Relaxed structures: I-42m Cu2HgGeS4(001) on P-31m SrSb2O6(10-12)

2 cells of Cu2HgGeS4(001) on 1 of SrSb2O6(10-12), with [010] along [1-210]; the film is strained by −3.5% and −3.7% in the plane and +5.0% along its normal. The learned potential PET-MAD placed the film on the substrate, for up to three pairs of terminations. DFT then relaxed up to 6 Å on each side of the interface, with the rest of the substrate held and the rest of the film rigid, and the same atoms of each slab alone.

The interface (20 Cu, 10 Ge, 10 Hg, 48 O, 40 S, 16 Sb and 8 Sr atoms), relaxed in r2SCAN+rVV10:
152
Lattice="5.2861 0 0 0 10.603 0 0 0 60.48" pbc="T T F"
O 2.019 6.416 7.791
O 3.182 9.715 7.8
Sb 2.913 7.898 8.463
O 1.011 0.944 8.6
Sr 2.601 4.292 8.918
O 4.485 7.19 9.13
O 3.613 1.902 9.164
Sb 2.609 0.16 9.435
O 1.994 8.863 9.906
O 0.602 3.425 10.062
Sb 5.278 1.492 10.201
O 4.269 10.4 10.495
O 3.609 4.824 11.029
O 1.643 0.798 11.1
Sr 5.269 8.167 11.159
O 1.004 5.806 11.564
Sb 5.278 4.102 11.852
O 4.623 2.235 11.966
O 3.295 7.29 12.468
Sb 2.633 5.421 12.656
O 1.636 3.708 12.914
O 0.996 8.791 13.328
Sr 2.643 1.441 13.414
O 4.29 4.694 13.5
O 3.639 9.764 13.896
Sb 2.643 8.06 14.183
O 1.992 6.184 14.37
O 0.651 0.651 14.766
Sb 0 9.378 14.953
O 4.29 7.674 15.24
O 3.639 2.141 15.636
Sr 0 5.394 15.722
O 1.647 8.647 15.808
O 0.996 3.114 16.205
Sb 0 1.41 16.492
O 4.636 10.137 16.679
O 3.294 4.604 17.075
Sb 2.643 2.728 17.262
O 1.647 1.024 17.549
O 0.996 6.094 17.945
Sr 2.643 9.347 18.031
O 4.29 1.997 18.117
O 3.639 7.067 18.514
Sb 2.643 5.363 18.801
O 1.992 3.487 18.987
O 0.651 8.557 19.384
Sb 0 6.681 19.57
O 4.29 4.977 19.858
Sr 0 2.697 20.34
O 3.639 10.047 20.254
O 1.65 5.962 20.427
O 0.993 0.414 20.822
Sb 5.284 9.313 21.094
O 4.631 7.447 21.291
O 3.278 1.887 21.695
Sb 2.636 0.025 21.872
O 1.63 8.939 22.178
O 0.999 3.346 22.579
Sr 2.668 6.689 22.713
O 4.292 9.911 22.713
O 3.658 4.33 23.089
Sb 2.654 2.65 23.426
O 2.017 0.751 23.638
O 0.678 5.827 23.963
Sb 0.005 3.972 24.187
O 4.318 2.236 24.454
O 3.664 7.703 24.804
Sr 0.021 10.439 24.853
O 1.673 3.248 25.065
Sb 5.149 6.774 25.528
O 1.076 8.227 25.461
O 4.411 4.896 25.754
Cu 2.708 8.625 26.411
Cu 2.928 3.85 26.749
S 4.479 2.475 27.604
S 1.577 10.262 27.599
S 1.436 5.148 27.691
S 4.288 7.803 27.837
Ge 0.29 3.754 29.044
Hg 2.967 1.149 29.081
Ge 0.398 9.082 29.087
Hg 2.877 6.257 29.375
S 1.531 2.586 30.537
S 4.464 10.299 30.533
S 4.481 4.911 30.65
S 1.544 7.941 30.646
Cu 0.355 1.133 31.843
Cu 2.955 3.738 31.854
Cu 0.357 6.44 31.855
Cu 3.052 9.13 31.852
S 4.19 2.331 33.12
S 1.803 5.226 33.119
S 4.19 7.633 33.12
S 1.803 10.528 33.119
Ge 2.999 1.128 34.59
Hg 0.358 3.776 34.594
Ge 2.999 6.429 34.59
Hg 0.358 9.077 34.594
S 1.807 2.329 36.062
S 4.191 5.227 36.06
S 1.807 7.631 36.062
S 4.191 10.529 36.06
Cu 0.353 1.126 37.328
Cu 2.999 3.781 37.34
Cu 0.353 6.428 37.328
Cu 2.999 9.082 37.34
S 4.446 2.575 38.601
S 1.547 4.982 38.603
S 4.446 7.877 38.601
S 1.547 10.284 38.603
Hg 3.001 1.125 40.077
Ge 0.355 3.778 40.072
Hg 3.001 6.426 40.077
Ge 0.355 9.08 40.072
S 1.548 2.576 41.542
S 4.45 4.98 41.544
S 1.548 7.878 41.542
S 4.45 10.282 41.544
Cu 0.356 1.13 42.822
Cu 2.996 3.777 42.81
Cu 0.356 6.431 42.822
Cu 2.996 9.079 42.81
S 4.19 2.331 44.085
S 1.803 5.226 44.083
S 4.19 7.633 44.085
S 1.803 10.528 44.083
Ge 2.999 1.128 45.554
Hg 0.358 3.776 45.559
Ge 2.999 6.429 45.554
Hg 0.358 9.077 45.559
S 1.807 2.329 47.027
S 4.191 5.227 47.024
S 1.807 7.631 47.027
S 4.191 10.529 47.024
Cu 0.354 1.126 48.305
Cu 2.999 3.78 48.295
Cu 0.354 6.428 48.305
Cu 2.999 9.082 48.295
S 4.422 2.566 49.552
S 1.572 4.987 49.554
S 4.422 7.868 49.552
S 1.572 10.289 49.554
Ge 0.354 3.777 50.998
Ge 0.354 9.079 50.998
Hg 2.999 1.126 51.115
Hg 2.999 6.428 51.115
S 1.359 2.464 52.51
S 4.634 5.09 52.513
S 1.359 7.765 52.51
S 4.634 10.392 52.513
Cu 2.997 3.776 52.686
Cu 2.997 9.077 52.686

The strained slab of I-42m Cu2HgGeS4(001) alone (20 Cu, 10 Ge, 10 Hg and 40 S atoms), relaxed in r2SCAN+rVV10:
80
Lattice="5.2861 0 0 0 10.603 0 0 0 38.4" pbc="T T F"
Cu 2.982 3.756 6.593
Cu 2.982 9.057 6.592
S 4.621 2.438 6.747
S 1.343 5.073 6.748
S 4.622 7.739 6.747
S 1.343 10.375 6.747
Hg 2.983 1.104 8.174
Hg 2.983 6.406 8.174
Ge 0.339 3.755 8.268
Ge 0.339 9.057 8.268
S 1.555 2.546 9.714
S 4.41 4.963 9.715
S 1.555 7.848 9.714
S 4.41 10.265 9.714
Cu 0.339 1.104 10.978
Cu 2.983 3.754 10.983
Cu 0.339 6.405 10.978
Cu 2.983 9.056 10.983
S 4.177 2.307 12.249
S 1.789 5.202 12.248
S 4.177 7.609 12.249
S 1.789 10.503 12.248
Ge 2.985 1.103 13.719
Hg 0.344 3.751 13.723
Ge 2.985 6.405 13.719
Hg 0.344 9.053 13.723
S 1.793 2.305 15.191
S 4.178 5.203 15.188
S 1.793 7.607 15.191
S 4.178 10.504 15.188
Cu 0.339 1.102 16.456
Cu 2.985 3.756 16.469
Cu 0.339 6.404 16.456
Cu 2.985 9.058 16.469
S 4.432 2.551 17.73
S 1.534 4.958 17.731
S 4.432 7.853 17.73
S 1.534 10.259 17.731
Hg 2.987 1.101 19.205
Ge 0.342 3.754 19.201
Hg 2.987 6.402 19.205
Ge 0.342 9.056 19.201
S 1.535 2.552 20.671
S 4.436 4.956 20.673
S 1.535 7.854 20.671
S 4.436 10.257 20.673
Cu 2.982 3.753 21.938
Cu 2.982 9.054 21.938
Cu 0.342 1.106 21.951
Cu 0.342 6.407 21.951
S 4.177 2.307 23.213
S 1.789 5.202 23.212
S 4.177 7.609 23.213
S 1.789 10.503 23.212
Ge 2.985 1.103 24.683
Hg 0.344 3.751 24.687
Ge 2.985 6.405 24.683
Hg 0.344 9.053 24.687
S 1.793 2.305 26.155
S 4.178 5.203 26.152
S 1.793 7.607 26.155
S 4.178 10.504 26.152
Cu 0.34 1.102 27.434
Cu 2.985 3.756 27.424
Cu 0.34 6.404 27.434
Cu 2.985 9.058 27.424
S 4.408 2.542 28.68
S 1.558 4.963 28.683
S 4.408 7.844 28.68
S 1.558 10.265 28.683
Ge 0.34 3.753 30.127
Ge 0.34 9.054 30.127
Hg 2.985 1.102 30.244
Hg 2.985 6.403 30.244
S 1.346 2.44 31.639
S 4.621 5.066 31.642
S 1.346 7.741 31.639
S 4.621 10.368 31.642
Cu 2.983 3.751 31.814
Cu 2.983 9.053 31.814
